Relaxed structures: Ca(111) on Ta2C(0001) (anti-CdI2 structure)

The metal film is strained to fit the substrate, and the learned potential PET-MAD placed it. DFT then relaxed the substrate's upper half and the film's two nearest planes, with the rest of the film rigid.

The interface (24 C, 28 Ca and 48 Ta atoms), relaxed in r2SCAN+rVV10:
100
Lattice="0 -10.7485 0 9.3085 -5.3742 0 0 0 30.9481" pbc="T T F"
Ta 6.207 -12.541 5.5
Ta 1.553 -9.854 5.5
Ta 4.656 -9.854 5.5
Ta 7.758 -9.854 5.5
Ta 0.001 -7.166 5.5
Ta 3.104 -7.166 5.5
Ta 6.207 -7.166 5.5
Ta 1.553 -4.479 5.5
Ta 4.656 -4.479 5.5
Ta 7.758 -4.479 5.5
Ta 0.001 -1.792 5.5
Ta 3.104 -1.792 5.5
C 7.758 -13.436 6.71
C 3.104 -10.749 6.71
C 6.206 -10.749 6.71
C 1.552 -8.062 6.71
C 4.655 -8.062 6.71
C 7.758 -8.062 6.71
C 0.001 -5.375 6.71
C 3.104 -5.375 6.71
C 6.206 -5.375 6.71
C 1.552 -2.688 6.71
C 4.655 -2.688 6.71
C 0.001 0 6.71
Ta 4.654 -11.644 7.956
Ta 7.757 -11.644 7.956
Ta 0 -8.957 7.956
Ta 3.103 -8.957 7.956
Ta 6.206 -8.957 7.956
Ta 1.551 -6.27 7.956
Ta 4.654 -6.27 7.956
Ta 7.757 -6.27 7.956
Ta 0 -3.583 7.956
Ta 3.103 -3.583 7.956
Ta 6.206 -3.583 7.956
Ta 1.551 -0.896 7.956
Ta 3.111 -12.54 10.43
Ta 6.195 -12.533 10.442
Ta 9.301 -12.526 10.424
Ta 7.752 -9.857 10.449
Ta 1.559 -9.844 10.403
Ta 4.661 -9.848 10.445
Ta 3.104 -7.155 10.436
Ta 6.198 -7.175 10.431
Ta 1.553 -4.48 10.441
Ta 4.644 -4.479 10.439
Ta 7.743 -4.477 10.402
Ta 0.003 -1.804 10.409
C 1.538 -8.05 11.646
C 0.001 0 11.615
C 4.654 -13.431 11.683
C 7.74 -13.436 11.651
C 3.108 -10.732 11.66
C 6.201 -10.745 11.702
C 9.297 -10.748 11.684
C 4.656 -8.062 11.684
C 7.763 -8.072 11.668
C 3.099 -5.373 11.686
C 6.205 -5.389 11.653
C 1.561 -2.68 11.661
Ta 9.286 -14.343 12.83
Ta 1.553 -11.613 12.847
Ta 7.783 -6.279 12.842
Ta 7.742 -11.667 12.925
Ta 4.639 -11.63 12.929
Ta 3.075 -8.931 12.887
Ta 6.218 -8.95 12.941
Ta 1.53 -6.273 12.917
Ta 4.663 -6.276 12.927
Ta 0.024 -3.572 12.907
Ta 3.105 -3.571 12.931
Ta 6.203 -3.612 12.888
Ca 5.666 -13.11 15.812
Ca 8.255 -10.058 15.812
Ca 4.339 -9.367 15.809
Ca 0.354 -8.5 15.838
Ca 6.909 -6.248 15.817
Ca 2.989 -5.476 15.826
Ca 1.661 -1.702 15.829
Ca 7.846 -12.388 19.078
Ca 3.843 -11.628 19.077
Ca 6.506 -8.543 19.076
Ca 2.528 -7.785 19.081
Ca 9.167 -5.478 19.073
Ca 5.18 -4.702 19.079
Ca 1.187 -3.949 19.081
Ca 7.387 -14.694 22.238
Ca 6.057 -10.855 22.238
Ca 2.068 -10.087 22.238
Ca 8.717 -7.784 22.238
Ca 4.728 -7.016 22.238
Ca 0.738 -6.249 22.238
Ca 3.398 -3.178 22.238
Ca 5.614 -13.158 25.441
Ca 8.274 -10.087 25.441
Ca 4.284 -9.32 25.441
Ca 0.295 -8.552 25.441
Ca 6.944 -6.249 25.441
Ca 2.955 -5.481 25.441
Ca 1.625 -1.642 25.441

The substrate's slab alone (24 C and 48 Ta atoms), relaxed in r2SCAN+rVV10:
72
Lattice="0 -10.7485 0 9.3085 -5.3742 0 0 0 30.9481" pbc="T T F"
Ta 6.207 -12.541 5.5
Ta 1.553 -9.854 5.5
Ta 4.656 -9.854 5.5
Ta 7.758 -9.854 5.5
Ta 0.001 -7.166 5.5
Ta 3.104 -7.166 5.5
Ta 6.207 -7.166 5.5
Ta 1.553 -4.479 5.5
Ta 4.656 -4.479 5.5
Ta 7.758 -4.479 5.5
Ta 0.001 -1.792 5.5
Ta 3.104 -1.792 5.5
C 7.758 -13.436 6.71
C 3.104 -10.749 6.71
C 6.206 -10.749 6.71
C 1.552 -8.062 6.71
C 4.655 -8.062 6.71
C 7.758 -8.062 6.71
C 0.001 -5.375 6.71
C 3.104 -5.375 6.71
C 6.206 -5.375 6.71
C 1.552 -2.688 6.71
C 4.655 -2.688 6.71
C 0.001 0 6.71
Ta 4.654 -11.644 7.956
Ta 7.757 -11.644 7.956
Ta 0 -8.957 7.956
Ta 3.103 -8.957 7.956
Ta 6.206 -8.957 7.956
Ta 1.551 -6.27 7.956
Ta 4.654 -6.27 7.956
Ta 7.757 -6.27 7.956
Ta 0 -3.583 7.956
Ta 3.103 -3.583 7.956
Ta 6.206 -3.583 7.956
Ta 1.551 -0.896 7.956
Ta 7.758 -15.226 10.431
Ta 3.104 -12.539 10.431
Ta 6.207 -12.539 10.431
Ta 1.553 -9.852 10.431
Ta 4.656 -9.852 10.431
Ta 7.758 -9.852 10.431
Ta 0.002 -7.165 10.431
Ta 3.104 -7.165 10.431
Ta 6.207 -7.165 10.431
Ta 1.553 -4.478 10.431
Ta 4.656 -4.478 10.431
Ta 0.002 -1.791 10.431
C 4.656 -13.435 11.674
C 7.758 -13.435 11.674
C 0.001 -10.748 11.674
C 3.104 -10.748 11.674
C 6.207 -10.748 11.674
C 1.553 -8.061 11.674
C 4.656 -8.061 11.674
C 7.758 -8.061 11.674
C 0.001 -5.374 11.674
C 3.104 -5.374 11.674
C 6.207 -5.374 11.674
C 1.553 -2.687 11.674
Ta 6.207 -14.331 12.885
Ta 1.553 -11.644 12.885
Ta 4.656 -11.643 12.885
Ta 7.758 -11.643 12.885
Ta 0.001 -8.956 12.885
Ta 3.104 -8.956 12.885
Ta 6.207 -8.956 12.885
Ta 1.553 -6.269 12.885
Ta 4.656 -6.269 12.885
Ta 7.758 -6.269 12.885
Ta 0.001 -3.582 12.885
Ta 3.104 -3.582 12.885

The strained film alone (28 Ca atoms), relaxed in r2SCAN+rVV10:
28
Lattice="0 -10.7485 0 9.3085 -5.3742 0 0 0 30.9481" pbc="T T F"
Ca 5.607 -13.157 15.202
Ca 8.267 -10.086 15.202
Ca 4.278 -9.318 15.202
Ca 0.288 -8.55 15.202
Ca 6.937 -6.247 15.202
Ca 2.948 -5.479 15.202
Ca 1.618 -1.64 15.202
Ca 7.829 -12.398 18.306
Ca 3.84 -11.63 18.306
Ca 6.5 -8.559 18.306
Ca 2.51 -7.791 18.306
Ca 9.159 -5.488 18.306
Ca 5.17 -4.72 18.306
Ca 1.18 -3.953 18.306
Ca 7.385 -14.703 21.49
Ca 6.055 -10.864 21.49
Ca 2.065 -10.096 21.49
Ca 8.714 -7.793 21.49
Ca 4.725 -7.025 21.49
Ca 0.736 -6.258 21.49
Ca 3.395 -3.187 21.49
Ca 5.612 -13.167 24.693
Ca 8.271 -10.096 24.693
Ca 4.282 -9.329 24.693
Ca 0.292 -8.561 24.693
Ca 6.941 -6.258 24.693
Ca 2.952 -5.49 24.693
Ca 1.622 -1.651 24.693
